Relaxed structures from a DFT study of interstitial O at the coincidence interface of Al3Sc(111) with Si-terminated 3C-SiC(111)

They can include metastable forms and reference structures, such as a clean host or a free molecule. Learned potentials proposed many of the starting structures, and made any amorphous part.

A periodic cell (Al72C52OSc24Si52), relaxed in r2SCAN with the first 42 atoms held:
201
Lattice="11.5584 0 0 -5.7792 10.0099 0 -5.7792 3.3366 24.418" pbc="T T T"
Si -1.353 5.386 20.948
Si -3.546 7.731 20.938
Si -0.467 8.432 20.938
Si -5.741 10.021 20.948
Si -2.613 10.748 20.938
Si 0.468 11.504 20.948
Si 0.934 3.042 20.951
Si 4.047 3.822 20.981
Si -4.425 4.646 20.951
Si 1.764 6.127 20.981
Si -6.657 6.952 20.981
Si 2.645 9.213 20.951
Si -7.988 12.307 20.989
C -3.136 5.917 21.523
C -0.034 6.62 21.521
C -5.331 8.262 21.521
C -2.209 8.97 21.458
C 0.899 9.693 21.523
C -4.389 11.3 21.523
C -1.26 12.028 21.521
C -0.912 3.6 21.637
C 2.263 4.311 21.634
C -6.189 5.163 21.634
C 3.079 7.427 21.634
C -7.508 10.533 21.637
C -9.764 12.778 21.637
Sc -5.177 3.928 23.545
Al -2.055 3.921 23.535
Sc 0.688 4.052 23.545
Al -0.542 6.639 23.52
Al -5.061 8.692 23.52
Sc -7.916 8.92 23.545
Al -6.658 11.362 23.535
Al -9.471 11.628 23.535
Al -1.023 11.58 23.52
Al 3.391 4.073 23.639
Al -6.547 6.259 23.639
Al -3.393 6.317 23.55
Al 2.309 6.569 23.639
Al 0.681 9.271 23.55
Al -3.914 11.323 23.55
Sc -2.209 8.97 23.655
Al 5.045 1.479 1.447
Al -0.752 6.433 1.447
Al -5.123 8.974 1.444
Al -0.738 1.413 1.515
Al 2.152 1.409 1.451
Al 7.862 1.464 1.516
Sc 0.733 3.878 1.462
Al -2.172 4 1.517
Al 3.628 3.959 1.512
Sc 6.515 4.041 1.461
Al 2.104 6.418 1.514
Al -3.613 6.504 1.453
Al 4.996 6.508 1.512
Sc -2.203 8.965 1.49
Al 0.632 8.975 1.454
Sc 3.482 8.967 1.459
Al 0.701 2.273 3.837
Sc 3.594 2.277 3.81
Al 6.475 2.3 3.844
Sc 9.363 2.287 3.806
Al 5.031 4.803 3.85
Al 7.929 4.805 3.837
Al -2.196 7.286 3.845
Sc 0.676 7.287 3.815
Sc 6.476 7.307 3.809
Al -3.644 9.795 3.842
Al -0.748 9.797 3.838
Al 2.12 9.794 3.836
Al 5.016 9.791 3.842
Al -0.743 4.782 3.854
Al 2.146 4.779 3.856
Al 3.566 7.288 3.851
Al -0.739 3.13 6.182
Al 2.146 3.126 6.202
Al 5.029 3.106 6.202
Al 7.918 3.112 6.17
Sc -2.207 5.636 6.232
Al 0.694 5.623 6.223
Sc 3.585 5.625 6.235
Al 6.468 5.618 6.195
Al -3.644 8.121 6.205
Al -0.746 8.112 6.204
Al 2.142 8.11 6.206
Al 5.041 8.127 6.199
Sc -5.06 10.628 6.212
Al -2.184 10.619 6.195
Sc 0.699 10.6 6.213
Al 3.598 10.618 6.167
Al 7.94 1.405 8.498
Al -0.707 1.471 8.498
Sc 6.469 3.883 8.55
Al -2.214 3.959 8.509
Sc 3.642 8.972 8.548
Al 5.059 1.391 8.561
Al 2.172 1.454 8.579
Al 3.6 3.929 8.554
Sc 0.701 3.985 8.608
Al -3.675 6.448 8.618
Al -0.757 6.448 8.613
Al 2.169 6.457 8.61
Al 5.044 6.479 8.568
Sc -2.19 8.946 8.557
Al 0.724 8.905 8.621
Al -5.058 8.97 8.582
Sc -2.176 2.266 10.7
Al 5.096 4.864 10.789
Al 6.562 2.072 10.904
Sc 3.683 2.175 10.919
Al -0.915 4.787 10.944
Al -2.297 7.257 10.95
Al 3.631 7.291 10.921
Al -0.687 9.662 10.95
Al -6.434 9.914 10.93
Al -3.605 9.851 10.941
Al 0.691 2.402 11.001
Al -3.756 4.691 11
Al 2.144 4.81 11.039
Sc 0.665 7.183 11.022
Sc -5.116 7.381 10.992
Al 2.269 9.717 10.98
O 3.811 4.098 11.911
Si -2.22 2.304 13.401
Si -1.281 5.355 13.44
Si 4.872 6.912 13.425
Si -3.48 7.657 13.416
Si -0.438 8.544 13.417
Si 2.646 9.267 13.445
Si -5.82 9.971 13.441
Si -2.73 10.737 13.408
Si 0.452 11.612 13.426
Si 0.876 3.024 13.461
Si -4.397 4.611 13.452
Si 1.804 6.145 13.452
Si 3.97 3.894 13.613
C 4.402 2.076 14.004
C 0.023 6.702 14.008
C -5.309 8.169 14.007
C 7.56 2.834 14.107
C -0.864 3.581 14.104
C 2.211 4.351 14.113
C 5.336 5.122 14.072
C -3.057 5.885 14.074
C 3.114 7.442 14.065
C -2.215 8.981 14.053
C 0.876 9.804 14.069
C -7.565 10.5 14.1
C -4.475 11.239 14.077
Si 0.018 6.69 15.941
Si -5.315 8.182 15.938
Si -2.216 8.976 15.948
Si -1.351 12.053 15.948
Si -3.994 2.814 15.972
Si -0.883 3.585 15.973
Si 2.206 4.363 15.996
Si 5.346 5.123 15.975
Si -3.082 5.883 15.962
Si 3.129 7.439 15.963
Si 0.897 9.772 15.957
Si -7.549 10.512 15.968
Si -4.459 11.268 15.964
C -1.761 7.183 16.546
C -3.995 9.475 16.547
C -0.889 10.267 16.544
C 2.656 2.558 16.564
C 5.771 3.319 16.567
C -2.66 4.093 16.58
C 0.444 4.891 16.574
C 3.563 5.639 16.579
C -4.875 6.394 16.558
C 1.351 7.962 16.553
C -7.087 8.707 16.562
C 2.236 11.03 16.579
C -6.22 11.8 16.579
Si -1.771 7.179 18.444
Si -3.988 9.487 18.444
Si -0.878 10.253 18.443
Si 2.677 2.555 18.462
Si 5.782 3.309 18.462
Si -2.66 4.089 18.465
Si 0.44 4.884 18.466
Si 3.567 5.638 18.474
Si -4.88 6.407 18.459
Si 1.345 7.947 18.455
Si -7.083 8.718 18.458
Si 2.242 11.026 18.463
Si -6.218 11.802 18.464
C -3.555 7.688 19.035
C -0.427 8.452 19.033
C -2.652 10.777 19.035
C 0.888 3.09 19.066
C 4.014 3.842 19.082
C -4.447 4.59 19.065
C -1.344 5.375 19.056
C 1.79 6.147 19.081
C -6.66 6.92 19.082
C 2.702 9.228 19.064
C -5.763 10.018 19.054
C 0.471 11.525 19.054
C -7.991 12.309 19.091

A periodic cell (Al72C52OSc24Si52), relaxed in r2SCAN with the first 42 atoms held:
201
Lattice="11.5584 0 0 -5.7792 10.0099 0 -5.7792 3.3366 24.418" pbc="T T T"
Si -1.353 5.386 20.948
Si -3.546 7.731 20.938
Si -0.467 8.432 20.938
Si -5.741 10.021 20.948
Si -2.613 10.748 20.938
Si 0.468 11.504 20.948
Si 0.934 3.042 20.951
Si 4.047 3.822 20.981
Si -4.425 4.646 20.951
Si 1.764 6.127 20.981
Si -6.657 6.952 20.981
Si 2.645 9.213 20.951
Si -7.988 12.307 20.989
C -3.136 5.917 21.523
C -0.034 6.62 21.521
C -5.331 8.262 21.521
C -2.209 8.97 21.458
C 0.899 9.693 21.523
C -4.389 11.3 21.523
C -1.26 12.028 21.521
C -0.912 3.6 21.637
C 2.263 4.311 21.634
C -6.189 5.163 21.634
C 3.079 7.427 21.634
C -7.508 10.533 21.637
C -9.764 12.778 21.637
Sc -5.177 3.928 23.545
Al -2.055 3.921 23.535
Sc 0.688 4.052 23.545
Al -0.542 6.639 23.52
Al -5.061 8.692 23.52
Sc -7.916 8.92 23.545
Al -6.658 11.362 23.535
Al -9.471 11.628 23.535
Al -1.023 11.58 23.52
Al 3.391 4.073 23.639
Al -6.547 6.259 23.639
Al -3.393 6.317 23.55
Al 2.309 6.569 23.639
Al 0.681 9.271 23.55
Al -3.914 11.323 23.55
Sc -2.209 8.97 23.655
Al 5.039 1.456 1.448
Al -0.758 6.41 1.445
Al -5.132 8.952 1.44
Al -0.745 1.391 1.515
Al 2.145 1.386 1.452
Al 7.854 1.44 1.517
Sc 0.727 3.856 1.459
Al 3.623 3.933 1.508
Al -2.18 3.975 1.516
Sc 6.509 4.017 1.459
Al 2.097 6.396 1.512
Al -3.621 6.48 1.452
Al 4.986 6.485 1.514
Sc -2.211 8.942 1.488
Sc 3.474 8.945 1.458
Al 0.625 8.951 1.452
Al 0.689 2.227 3.838
Sc 3.581 2.233 3.811
Sc 9.348 2.24 3.807
Al 6.463 2.253 3.846
Al -0.757 4.734 3.845
Al 2.136 4.735 3.846
Al 5.017 4.76 3.848
Al 7.912 4.76 3.831
Al -2.21 7.243 3.836
Sc 0.666 7.242 3.81
Sc 6.461 7.267 3.804
Al 5.001 9.746 3.845
Al -3.661 9.754 3.842
Al -0.76 9.754 3.835
Al 2.106 9.751 3.837
Al 3.554 7.25 3.855
Al 5.003 3.041 6.208
Al 7.891 3.042 6.169
Al -0.773 3.054 6.173
Al 2.122 3.058 6.2
Sc 3.558 5.549 6.234
Al 6.438 5.546 6.182
Sc -2.229 5.565 6.211
Al 0.672 5.553 6.202
Al -0.764 8.049 6.183
Al 2.126 8.046 6.204
Al -3.665 8.053 6.189
Al 5.015 8.052 6.202
Sc 0.671 10.536 6.223
Al 3.576 10.544 6.177
Sc -5.077 10.56 6.233
Al -2.205 10.563 6.189
Al 7.906 1.32 8.51
Al -0.738 1.375 8.52
Sc 6.424 3.817 8.547
Al -2.254 3.87 8.502
Sc 0.629 3.896 8.549
Al -0.759 6.376 8.549
Sc -2.2 8.886 8.505
Al 5.019 1.335 8.599
Al 2.143 1.404 8.608
Al 3.539 3.851 8.606
Al 4.985 6.344 8.552
Al -3.704 6.364 8.568
Al 2.106 6.363 8.606
Al 0.704 8.838 8.623
Al -5.063 8.884 8.615
Sc 3.626 8.861 8.575
Sc -2.217 2.168 10.71
Al -2.26 7.123 10.752
Al 6.507 2.036 10.918
Al -3.759 4.58 10.947
Al 4.911 4.643 10.913
Al -0.946 4.691 10.942
Sc -5.216 7.127 10.873
Al -0.722 9.597 10.933
Sc 3.629 2.15 11.008
Al 0.65 2.324 11.004
Al 2.09 4.698 10.962
Sc 0.611 7.106 11.024
Al 3.558 7.126 10.977
Al 2.232 9.616 10.983
Al -3.59 9.715 10.978
Al -6.438 9.793 10.956
O -3.504 7.944 11.924
Si -2.209 2.338 13.4
Si 0.885 3.056 13.444
Si 4.02 3.885 13.419
Si -4.401 4.662 13.424
Si -1.263 5.395 13.426
Si 1.842 6.168 13.429
Si 4.902 6.955 13.43
Si -0.434 8.57 13.425
Si -2.723 10.759 13.448
Si 0.463 11.618 13.435
Si 2.656 9.293 13.451
Si -5.816 10.006 13.47
Si -3.52 7.748 13.618
C 4.426 2.068 14.006
C 2.243 4.371 14.05
C -3.058 5.95 14.048
C 0.046 6.728 13.989
C 7.565 2.874 14.09
C -0.859 3.617 14.097
C 5.354 5.156 14.051
C 3.136 7.472 14.066
C -5.304 8.218 14.091
C -2.207 9.009 14.109
C 0.886 9.82 14.076
C -7.561 10.532 14.11
C -4.47 11.279 14.092
Si 0.034 6.705 15.932
Si -1.341 12.078 15.94
Si -3.991 2.841 15.96
Si -0.872 3.611 15.966
Si 2.236 4.38 15.954
Si 5.346 5.139 15.954
Si -3.079 5.908 15.961
Si 3.137 7.459 15.962
Si -5.327 8.217 15.987
Si -2.198 9.009 15.991
Si 0.904 9.79 15.962
Si -7.547 10.539 15.976
Si -4.453 11.298 15.976
C -1.749 7.198 16.549
C 2.669 2.582 16.557
C 5.777 3.341 16.559
C -2.655 4.117 16.57
C 0.464 4.906 16.556
C 3.572 5.657 16.567
C -4.873 6.412 16.563
C 1.359 7.979 16.553
C -7.094 8.733 16.583
C -3.989 9.505 16.573
C -0.875 10.292 16.561
C 2.239 11.055 16.577
C -6.217 11.825 16.583
Si -1.765 7.186 18.447
Si 2.684 2.572 18.458
Si 5.786 3.323 18.457
Si -2.657 4.103 18.46
Si 0.451 4.893 18.455
Si 3.571 5.648 18.467
Si -4.878 6.415 18.461
Si 1.348 7.957 18.455
Si -7.088 8.732 18.469
Si -3.983 9.505 18.458
Si -0.87 10.269 18.452
Si 2.243 11.042 18.463
Si -6.215 11.817 18.466
C -3.551 7.697 19.036
C -0.424 8.461 19.035
C -2.647 10.792 19.04
C 0.894 3.1 19.064
C 4.019 3.854 19.08
C -4.443 4.599 19.065
C -1.337 5.382 19.053
C 1.795 6.156 19.079
C -6.659 6.929 19.082
C 2.7 9.241 19.067
C -5.763 10.031 19.059
C 0.475 11.539 19.056
C -7.989 12.322 19.09

A periodic cell (Al72C52OSc24Si52), relaxed in r2SCAN with the first 42 atoms held:
201
Lattice="11.5584 0 0 -5.7792 10.0099 0 -5.7792 3.3366 24.418" pbc="T T T"
Si -1.353 5.386 20.948
Si -3.546 7.731 20.938
Si -0.467 8.432 20.938
Si -5.741 10.021 20.948
Si -2.613 10.748 20.938
Si 0.468 11.504 20.948
Si 0.934 3.042 20.951
Si 4.047 3.822 20.981
Si -4.425 4.646 20.951
Si 1.764 6.127 20.981
Si -6.657 6.952 20.981
Si 2.645 9.213 20.951
Si -7.988 12.307 20.989
C -3.136 5.917 21.523
C -0.034 6.62 21.521
C -5.331 8.262 21.521
C -2.209 8.97 21.458
C 0.899 9.693 21.523
C -4.389 11.3 21.523
C -1.26 12.028 21.521
C -0.912 3.6 21.637
C 2.263 4.311 21.634
C -6.189 5.163 21.634
C 3.079 7.427 21.634
C -7.508 10.533 21.637
C -9.764 12.778 21.637
Sc -5.177 3.928 23.545
Al -2.055 3.921 23.535
Sc 0.688 4.052 23.545
Al -0.542 6.639 23.52
Al -5.061 8.692 23.52
Sc -7.916 8.92 23.545
Al -6.658 11.362 23.535
Al -9.471 11.628 23.535
Al -1.023 11.58 23.52
Al 3.391 4.073 23.639
Al -6.547 6.259 23.639
Al -3.393 6.317 23.55
Al 2.309 6.569 23.639
Al 0.681 9.271 23.55
Al -3.914 11.323 23.55
Sc -2.209 8.97 23.655
Al 5.006 1.466 1.45
Al -5.165 8.958 1.441
Al -0.782 1.4 1.514
Al 2.109 1.395 1.454
Al 7.818 1.448 1.514
Sc 0.691 3.867 1.464
Al 3.587 3.947 1.517
Al -2.214 3.989 1.519
Sc 6.474 4.027 1.463
Al -0.795 6.419 1.453
Al 2.062 6.404 1.513
Al -3.655 6.489 1.458
Al 4.951 6.491 1.523
Sc -2.246 8.952 1.488
Al 0.59 8.959 1.454
Sc 3.439 8.951 1.46
Al 0.618 2.246 3.837
Sc 3.512 2.251 3.817
Sc 9.273 2.26 3.804
Al -0.829 4.758 3.845
Al 7.843 4.779 3.84
Al -2.28 7.261 3.844
Sc 0.596 7.261 3.817
Sc 6.394 7.282 3.817
Al -3.73 9.77 3.837
Al -0.83 9.77 3.841
Al 2.033 9.766 3.835
Al 4.929 9.761 3.845
Al 6.39 2.277 3.853
Al 2.069 4.757 3.86
Al 4.947 4.779 3.866
Al 3.485 7.26 3.865
Al -0.88 3.082 6.16
Al 2.025 3.08 6.2
Al 4.904 3.068 6.219
Al 7.784 3.072 6.178
Sc -2.329 5.598 6.224
Al 0.568 5.586 6.2
Al 6.341 5.576 6.214
Al -3.765 8.083 6.205
Al -0.866 8.073 6.206
Al 2.026 8.068 6.215
Al 4.917 8.076 6.217
Sc -5.182 10.583 6.211
Al -2.307 10.581 6.192
Sc 0.564 10.56 6.229
Al 3.466 10.564 6.161
Sc 3.459 5.57 6.278
Al -0.921 1.409 8.438
Al 7.766 1.347 8.513
Al -2.393 3.915 8.499
Sc 0.482 3.936 8.515
Sc -2.326 8.904 8.537
Al 2.009 1.422 8.59
Al 4.872 1.368 8.599
Sc 6.292 3.848 8.585
Al -3.821 6.402 8.619
Al -0.923 6.417 8.605
Al 1.973 6.415 8.619
Al 4.888 6.396 8.621
Al -5.204 8.924 8.601
Al 0.572 8.862 8.631
Sc 3.49 8.897 8.576
Al 3.399 3.897 8.658
Sc -2.382 2.2 10.702
Al 0.423 2.167 10.732
Al 6.348 2.055 10.932
Al -1.106 4.747 10.894
Al -2.452 7.246 10.931
Al -3.766 9.774 10.899
Sc 3.439 2.204 10.998
Al -3.912 4.662 10.976
Al 1.914 4.744 10.973
Al 4.791 4.696 10.97
Al 3.452 7.177 11.005
Sc -5.276 7.284 10.988
Al 2.118 9.63 11.006
Al -0.845 9.662 10.961
Al -6.6 9.824 10.97
Sc 0.473 7.132 11.056
O 1.475 3.11 11.933
Si -2.136 2.318 13.388
Si -1.231 5.388 13.408
Si 1.861 6.173 13.442
Si 4.915 6.92 13.443
Si -3.454 7.668 13.415
Si -0.398 8.577 13.422
Si 2.693 9.291 13.448
Si -5.774 9.982 13.442
Si -2.654 10.739 13.419
Si 0.524 11.615 13.447
Si 4.095 3.879 13.46
Si -4.347 4.636 13.454
Si 1.03 3.089 13.595
C 4.483 2.06 14.033
C 0.071 6.729 13.981
C -5.266 8.189 14.025
C 7.631 2.856 14.103
C -0.755 3.603 14.059
C 2.317 4.393 14.112
C 5.408 5.144 14.082
C -3.004 5.899 14.069
C 3.16 7.462 14.07
C -2.179 8.986 14.059
C 0.927 9.816 14.082
C -7.51 10.521 14.104
C -4.416 11.282 14.065
Si 0.057 6.705 15.93
Si -5.28 8.194 15.945
Si -1.302 12.065 15.949
Si -3.945 2.828 15.968
Si -0.826 3.603 15.956
Si 2.289 4.394 15.995
Si 5.389 5.13 15.973
Si -3.041 5.897 15.955
Si 3.165 7.454 15.968
Si -2.18 8.986 15.953
Si 0.934 9.782 15.965
Si -7.508 10.527 15.971
Si -4.413 11.281 15.969
C -1.724 7.192 16.543
C -3.961 9.49 16.548
C 2.701 2.576 16.562
C 5.816 3.33 16.568
C -2.608 4.104 16.567
C 0.497 4.907 16.558
C 3.613 5.66 16.589
C -4.835 6.405 16.56
C 1.385 7.971 16.554
C -7.054 8.721 16.566
C -0.854 10.273 16.552
C 2.275 11.041 16.58
C -6.179 11.816 16.574
Si -1.748 7.184 18.442
Si -3.966 9.496 18.446
Si -0.856 10.258 18.446
Si 2.702 2.565 18.462
Si 5.809 3.316 18.461
Si -2.631 4.096 18.458
Si 0.467 4.892 18.459
Si 3.595 5.649 18.48
Si -4.855 6.413 18.458
Si 1.365 7.952 18.457
Si -7.063 8.726 18.461
Si 2.264 11.033 18.464
Si -6.195 11.812 18.463
C -3.535 7.695 19.033
C -0.409 8.456 19.035
C -2.634 10.784 19.036
C 0.909 3.098 19.063
C 4.036 3.85 19.082
C -4.422 4.595 19.062
C -1.322 5.38 19.052
C 1.811 6.153 19.081
C -6.638 6.928 19.084
C 2.719 9.233 19.064
C -5.745 10.026 19.053
C 0.49 11.53 19.055
C -7.971 12.315 19.089

A periodic cell (Al72C52OSc24Si52), relaxed in r2SCAN with the first 42 atoms held:
201
Lattice="11.5584 0 0 -5.7792 10.0099 0 -5.7792 3.3366 24.418" pbc="T T T"
Si -1.353 5.386 20.948
Si -3.546 7.731 20.938
Si -0.467 8.432 20.938
Si -5.741 10.021 20.948
Si -2.613 10.748 20.938
Si 0.468 11.504 20.948
Si 0.934 3.042 20.951
Si 4.047 3.822 20.981
Si -4.425 4.646 20.951
Si 1.764 6.127 20.981
Si -6.657 6.952 20.981
Si 2.645 9.213 20.951
Si -7.988 12.307 20.989
C -3.136 5.917 21.523
C -0.034 6.62 21.521
C -5.331 8.262 21.521
C -2.209 8.97 21.458
C 0.899 9.693 21.523
C -4.389 11.3 21.523
C -1.26 12.028 21.521
C -0.912 3.6 21.637
C 2.263 4.311 21.634
C -6.189 5.163 21.634
C 3.079 7.427 21.634
C -7.508 10.533 21.637
C -9.764 12.778 21.637
Sc -5.177 3.928 23.545
Al -2.055 3.921 23.535
Sc 0.688 4.052 23.545
Al -0.542 6.639 23.52
Al -5.061 8.692 23.52
Sc -7.916 8.92 23.545
Al -6.658 11.362 23.535
Al -9.471 11.628 23.535
Al -1.023 11.58 23.52
Al 3.391 4.073 23.639
Al -6.547 6.259 23.639
Al -3.393 6.317 23.55
Al 2.309 6.569 23.639
Al 0.681 9.271 23.55
Al -3.914 11.323 23.55
Sc -2.209 8.97 23.655
Al 5.059 1.506 1.445
Al -0.736 6.458 1.444
Al -5.107 9.001 1.45
Al -0.721 1.437 1.517
Al 2.168 1.434 1.453
Al 7.879 1.49 1.514
Sc 0.749 3.901 1.461
Al -2.158 4.028 1.515
Al 3.643 3.986 1.515
Sc 6.529 4.069 1.457
Al 2.121 6.444 1.516
Al -3.598 6.533 1.453
Al 5.011 6.537 1.51
Sc -2.186 8.992 1.491
Al 0.649 9.001 1.454
Sc 3.499 8.994 1.459
Al 0.734 2.324 3.84
Sc 3.625 2.325 3.812
Sc 9.396 2.34 3.801
Al 6.506 2.351 3.839
Al -0.715 4.836 3.848
Al 5.056 4.86 3.845
Al 7.959 4.861 3.83
Al -2.166 7.343 3.847
Sc 0.705 7.34 3.812
Sc 6.506 7.361 3.814
Al -3.614 9.848 3.847
Al -0.718 9.848 3.841
Al 2.153 9.846 3.834
Al 5.05 9.843 3.846
Al 2.175 4.83 3.857
Al 3.597 7.343 3.853
Al -0.704 3.207 6.174
Al 2.187 3.206 6.203
Al 5.071 3.187 6.192
Al 7.964 3.189 6.153
Sc -2.165 5.72 6.23
Al 0.733 5.707 6.21
Sc 3.631 5.703 6.244
Al 6.51 5.701 6.187
Al -3.588 8.212 6.218
Al -0.702 8.198 6.211
Al 2.194 8.188 6.201
Al 5.091 8.199 6.208
Sc -5.013 10.707 6.225
Al -2.138 10.702 6.209
Sc 0.749 10.671 6.206
Al 3.651 10.691 6.159
Al 5.103 1.547 8.53
Al 8.024 1.511 8.459
Al -0.65 1.562 8.498
Sc 6.511 4.019 8.504
Al -2.175 4.07 8.507
Sc 3.717 9.047 8.547
Al 2.225 1.588 8.614
Sc 0.715 4.099 8.571
Al 3.633 4.052 8.582
Al 5.105 6.545 8.611
Al -3.619 6.561 8.629
Al -0.715 6.58 8.604
Al 2.194 6.558 8.603
Al 0.804 9.046 8.645
Al -4.986 9.071 8.611
Sc -2.109 9.078 8.596
Sc -2.084 2.395 10.695
Al 6.741 2.356 10.71
Sc 3.769 2.395 10.933
Al -0.848 4.928 10.933
Al 5.073 4.887 10.94
Al 3.687 7.32 10.923
Al -6.342 10.031 10.919
Al 0.792 2.521 10.976
Al -3.697 4.819 10.999
Al 2.231 4.929 10.961
Sc 0.736 7.323 10.985
Al -2.24 7.365 10.964
Sc -5.068 7.477 11.035
Al -0.595 9.763 11.002
Al 2.422 9.81 10.978
Al -3.5 9.999 10.966
O -0.033 11.386 11.894
Si -2.255 2.243 13.382
Si 0.852 3.001 13.449
Si 3.983 3.828 13.431
Si -4.436 4.591 13.428
Si -1.302 5.311 13.447
Si 1.784 6.101 13.435
Si 4.855 6.884 13.423
Si -3.474 7.626 13.429
Si -0.448 8.474 13.443
Si 2.624 9.233 13.45
Si -5.831 9.952 13.435
Si -2.752 10.717 13.446
Si 0.35 11.501 13.589
C 0.004 6.651 14.031
C -5.317 8.143 13.985
C 4.377 2.013 14.089
C 7.485 2.765 14.052
C -0.898 3.538 14.1
C 2.204 4.314 14.066
C 5.32 5.103 14.055
C -3.074 5.844 14.072
C 3.092 7.41 14.056
C -2.224 8.947 14.071
C 0.857 9.743 14.114
C -7.584 10.464 14.099
C -4.497 11.221 14.082
Si -5.325 8.159 15.929
Si -4.024 2.782 15.954
Si -0.901 3.554 15.967
Si 2.207 4.335 15.963
Si 5.323 5.096 15.956
Si -3.1 5.856 15.959
Si 0.005 6.651 15.951
Si 3.115 7.41 15.958
Si -2.226 8.949 15.963
Si 0.883 9.724 15.993
Si -7.564 10.486 15.967
Si -4.476 11.25 15.968
Si -1.381 12.036 15.986
C -4.009 9.455 16.547
C 2.635 2.541 16.575
C 5.754 3.301 16.569
C -2.685 4.06 16.566
C 0.436 4.857 16.566
C 3.55 5.615 16.569
C -4.89 6.372 16.551
C -1.775 7.153 16.552
C 1.342 7.926 16.568
C -7.099 8.683 16.555
C -0.902 10.238 16.569
C 2.221 11.004 16.578
C -6.237 11.776 16.581
Si -1.78 7.161 18.446
Si -3.997 9.474 18.444
Si 2.664 2.545 18.467
Si 5.776 3.3 18.463
Si -2.673 4.071 18.458
Si 0.434 4.863 18.46
Si 3.559 5.622 18.468
Si -4.89 6.394 18.454
Si 1.34 7.925 18.463
Si -7.091 8.702 18.455
Si -0.887 10.236 18.456
Si 2.234 11.014 18.464
Si -6.228 11.787 18.465
C -3.563 7.676 19.035
C -0.433 8.435 19.039
C -2.661 10.766 19.038
C 0.879 3.076 19.069
C 4.007 3.831 19.082
C -4.453 4.58 19.065
C -1.352 5.358 19.052
C 1.785 6.13 19.082
C -6.668 6.907 19.079
C 2.696 9.216 19.063
C -5.771 10.006 19.053
C 0.464 11.515 19.056
C -7.999 12.297 19.091
